Relaxed structures: Fm-3m NaCl(100) on I41/amd ScVO4(101)

6 cells of NaCl(100) on 3 of ScVO4(101), with [001] along [1-1-1]; the film is strained by +3.4% and −2.9% in the plane and +0.2% along its normal. The learned potential PET-MAD placed the film on the substrate, for up to three pairs of terminations. DFT then relaxed up to 6 Å on each side of the interface, with the rest of the substrate held and the rest of the film rigid, and the same atoms of each slab alone.

The interface (42 Cl, 42 Na, 96 O, 24 Sc and 24 V atoms), relaxed in r2SCAN+rVV10:
228
Lattice="5.6838 0 0 -0.7455 16.3206 0 0 0 50.4" pbc="T T F"
O 5.568 2.417 7.291
O 3.918 4.631 7.295
O 1.531 7.858 7.291
O -0.12 10.071 7.295
O 3.177 13.298 7.291
O 1.526 15.511 7.295
Sc 1.305 0.971 7.536
Sc 2.951 6.411 7.536
Sc 4.597 11.851 7.536
O 1.236 5.14 7.806
O 2.882 10.58 7.806
O 4.528 16.02 7.806
O 2.872 2.129 7.99
O 4.518 7.569 7.99
O 0.48 13.009 7.99
V 4.252 3.157 8.06
V 0.215 8.597 8.06
V 1.861 14.038 8.06
O 1.099 0.815 9.542
V 1.338 5.213 9.451
O 2.745 6.256 9.542
V 2.984 10.653 9.451
O 4.391 11.696 9.542
V 4.63 16.093 9.451
O 4.392 3.26 9.791
O 0.354 8.7 9.791
O 2 14.141 9.791
O 3.98 0.384 10.205
O 1.516 3.7 10.204
O -0.058 5.824 10.205
O 3.162 9.14 10.204
O 1.588 11.264 10.205
O 4.808 14.58 10.204
Sc 2.608 1.938 10.516
Sc 4.255 7.378 10.516
Sc 0.217 12.819 10.516
Sc 5.363 3.982 11.619
Sc 1.326 9.422 11.619
Sc 2.972 14.862 11.619
O 2.27 0.042 11.989
O 0.699 2.161 11.989
O 3.916 5.482 11.989
O 2.345 7.601 11.989
O -0.122 10.922 11.989
O 3.991 13.041 11.989
O 3.551 2.635 12.219
O 5.197 8.075 12.219
O 1.159 13.516 12.219
O 1.179 5.093 12.706
O 2.825 10.534 12.706
O 4.471 15.974 12.706
V 0.901 0.668 12.772
V 2.547 6.109 12.772
V 4.193 11.549 12.772
V 3.743 2.778 13.908
V -0.295 8.218 13.908
V 1.351 13.658 13.908
O 5.111 3.793 13.973
O 1.073 9.233 13.973
O 2.719 14.673 13.973
O 1.092 0.811 14.461
O 2.739 6.251 14.461
O 4.385 11.691 14.461
O 3.934 1.29 14.719
O 2.374 3.392 14.719
O -0.103 6.731 14.719
O 4.021 8.832 14.719
O 1.543 12.171 14.719
O -0.017 14.272 14.719
Sc 0.901 4.887 15.043
Sc 2.547 10.327 15.043
Sc 4.193 15.767 15.043
Sc 2.096 1.556 16.178
Sc 3.743 6.996 16.178
Sc -0.295 12.436 16.178
O 0.623 3.051 16.502
O 4.747 5.152 16.502
O 2.269 8.491 16.502
O 0.709 10.593 16.502
O 3.915 13.931 16.502
O 2.355 16.033 16.502
O 0.259 0.192 16.76
O 1.905 5.632 16.76
O 3.551 11.072 16.76
O 3.57 2.65 17.247
O 5.216 8.09 17.247
O 1.179 13.53 17.247
V 4.938 3.665 17.313
V 0.901 9.105 17.313
V 2.547 14.546 17.313
V 0.45 0.334 18.448
V 2.096 5.774 18.448
V 3.743 11.215 18.448
O 1.818 1.35 18.514
O 3.465 6.79 18.514
O 5.111 12.23 18.514
O 5.104 3.78 19.01
O 1.053 9.236 19.023
O 2.708 14.666 19.001
O 4.751 0.929 19.243
O 2.258 4.269 19.242
O 0.732 6.412 19.212
O 3.942 9.726 19.229
O 2.365 11.835 19.24
O -0.099 15.159 19.229
Sc 3.279 2.462 19.623
Sc 4.942 7.893 19.605
Sc 0.942 13.325 19.645
Sc 3.746 15.428 20.587
Sc 0.408 4.499 20.712
Sc 2.033 9.956 20.739
O 4.689 6.05 20.974
O 3.073 8.165 20.977
O 3.04 0.58 21.071
O 1.444 2.672 21.055
O 0.652 11.53 21.057
O 4.828 13.652 21.058
O 4.218 3.203 21.371
O 2.13 14.143 21.389
O 0.128 8.57 21.474
O 1.918 5.612 21.672
O 3.542 11.088 21.694
O 0.225 0.137 21.761
V 1.641 1.171 21.85
V 3.298 6.662 21.75
V 4.926 12.123 21.815
O 0.185 4.333 23.039
O 1.762 9.762 23.042
V 4.473 3.317 23.07
V 2.06 14.171 23.116
V 0.362 8.743 23.167
O 3.42 6.748 23.394
O 1.782 1.23 23.509
O 4.979 12.193 23.476
O 0.566 14.714 23.603
Sc 1.726 5.46 23.747
O 4.855 1.838 23.752
Sc 3.256 10.93 23.799
O 2.137 12.608 23.758
O 3.299 15.17 23.802
Sc -0.714 16.292 23.843
O 3.221 4.052 23.976
O 0.763 7.289 23.972
O 4.732 9.494 23.979
Na 0.515 12.698 25.431
Cl 1.062 4.687 26.2
Cl 1.374 10.05 26.227
Na 1.249 1.989 26.325
Na 3.932 4.416 26.321
Cl 3.728 12.371 26.301
Cl 0.127 15.641 26.304
Na 1.027 7.41 26.396
Na 3.017 15.26 26.398
Cl 3.861 7.102 26.522
Cl 3.947 1.714 26.584
Na 4.273 9.691 26.558
Na 1.054 10.039 29.145
Na 3.624 12.631 29.115
Cl 0.769 12.722 29.096
Cl 3.345 15.342 29.146
Cl 1.182 1.839 29.155
Na 4.036 1.765 29.228
Cl 3.949 4.491 29.16
Na 1.105 4.56 29.191
Na 3.856 7.201 29.212
Cl 1.018 7.283 29.159
Cl 3.869 9.925 29.213
Na 0.485 15.414 29.18
Na 1.247 1.801 31.952
Cl 4.089 1.801 31.952
Cl 1.123 4.521 31.952
Na 3.965 4.521 31.952
Na 0.998 7.241 31.952
Cl 3.84 7.241 31.952
Cl 0.874 9.961 31.952
Na 3.716 9.961 31.952
Na 0.75 12.681 31.952
Cl 3.592 12.681 31.952
Cl 0.626 15.401 31.952
Na 3.467 15.401 31.952
Cl 1.247 1.801 34.732
Na 4.089 1.801 34.732
Na 1.123 4.521 34.732
Cl 3.965 4.521 34.732
Cl 0.998 7.241 34.732
Na 3.84 7.241 34.732
Na 0.874 9.961 34.732
Cl 3.716 9.961 34.732
Cl 0.75 12.681 34.732
Na 3.592 12.681 34.732
Na 0.626 15.401 34.732
Cl 3.467 15.401 34.732
Na 1.247 1.801 37.512
Cl 4.089 1.801 37.512
Cl 1.123 4.521 37.512
Na 3.965 4.521 37.512
Na 0.998 7.241 37.512
Cl 3.84 7.241 37.512
Cl 0.874 9.961 37.512
Na 3.716 9.961 37.512
Na 0.75 12.681 37.512
Cl 3.592 12.681 37.512
Cl 0.626 15.401 37.512
Na 3.467 15.401 37.512
Cl 1.248 1.803 40.279
Na 4.103 1.807 40.309
Na 1.137 4.527 40.309
Cl 3.966 4.523 40.279
Cl 1 7.243 40.279
Na 3.854 7.248 40.309
Na 0.888 9.968 40.309
Cl 3.717 9.963 40.279
Cl 0.751 12.683 40.279
Na 3.606 12.688 40.309
Na 0.64 15.408 40.309
Cl 3.469 15.403 40.279
Na 1.253 1.803 43.016
Na 3.97 4.523 43.016
Na 1.004 7.243 43.016
Na 3.722 9.963 43.016
Na 0.756 12.683 43.016
Na 3.473 15.403 43.016
Cl 4.094 1.801 43.123
Cl 1.127 4.521 43.123
Cl 3.845 7.242 43.123
Cl 0.879 9.962 43.123
Cl 3.597 12.682 43.123
Cl 0.631 15.402 43.123

The strained slab of Fm-3m NaCl(100) alone (42 Cl and 42 Na atoms), relaxed in r2SCAN+rVV10:
84
Lattice="5.6838 0 0 -0.7455 16.3206 0 0 0 30.24" pbc="T T F"
Cl 4.082 1.805 6.737
Cl 1.118 4.524 6.734
Cl 3.84 7.243 6.735
Cl 0.873 9.963 6.734
Cl 3.592 12.684 6.733
Cl 0.623 15.404 6.732
Na 1.245 1.807 6.841
Na 3.961 4.524 6.842
Na 0.999 7.244 6.841
Na 3.711 9.964 6.842
Na 0.754 12.681 6.845
Na 3.466 15.405 6.843
Na 4.07 1.802 9.537
Na 1.109 4.52 9.533
Na 3.833 7.242 9.535
Na 0.868 9.964 9.534
Na 3.595 12.686 9.535
Na 0.619 15.403 9.535
Cl 1.236 1.8 9.569
Cl 3.952 4.522 9.574
Cl 0.991 7.242 9.57
Cl 3.711 9.963 9.572
Cl 0.748 12.683 9.57
Cl 3.462 15.401 9.572
Na 1.239 1.803 12.337
Cl 4.081 1.803 12.337
Cl 1.115 4.523 12.337
Na 3.957 4.523 12.337
Na 0.991 7.243 12.337
Cl 3.833 7.243 12.337
Cl 0.867 9.963 12.337
Na 3.708 9.963 12.337
Na 0.742 12.683 12.337
Cl 3.584 12.683 12.337
Cl 0.618 15.403 12.337
Na 3.46 15.403 12.337
Cl 1.239 1.803 15.118
Na 4.081 1.803 15.118
Na 1.115 4.523 15.118
Cl 3.957 4.523 15.118
Cl 0.991 7.243 15.118
Na 3.833 7.243 15.118
Na 0.867 9.963 15.118
Cl 3.708 9.963 15.118
Cl 0.742 12.683 15.118
Na 3.584 12.683 15.118
Na 0.618 15.403 15.118
Cl 3.46 15.403 15.118
Na 1.239 1.803 17.898
Cl 4.081 1.803 17.898
Cl 1.115 4.523 17.898
Na 3.957 4.523 17.898
Na 0.991 7.243 17.898
Cl 3.833 7.243 17.898
Cl 0.867 9.963 17.898
Na 3.708 9.963 17.898
Na 0.742 12.683 17.898
Cl 3.584 12.683 17.898
Cl 0.618 15.403 17.898
Na 3.46 15.403 17.898
Cl 1.241 1.805 20.665
Na 4.095 1.81 20.695
Na 1.129 4.53 20.695
Cl 3.959 4.525 20.665
Cl 0.992 7.245 20.665
Na 3.847 7.25 20.695
Na 0.881 9.97 20.695
Cl 3.71 9.965 20.665
Cl 0.744 12.685 20.665
Na 3.598 12.69 20.695
Na 0.632 15.41 20.695
Cl 3.462 15.405 20.665
Na 1.245 1.805 23.402
Na 3.963 4.525 23.402
Na 0.997 7.245 23.402
Na 3.714 9.965 23.402
Na 0.748 12.686 23.402
Na 3.466 15.406 23.402
Cl 4.086 1.804 23.508
Cl 1.12 4.524 23.508
Cl 3.838 7.244 23.508
Cl 0.872 9.964 23.508
Cl 3.589 12.684 23.508
Cl 0.623 15.404 23.508
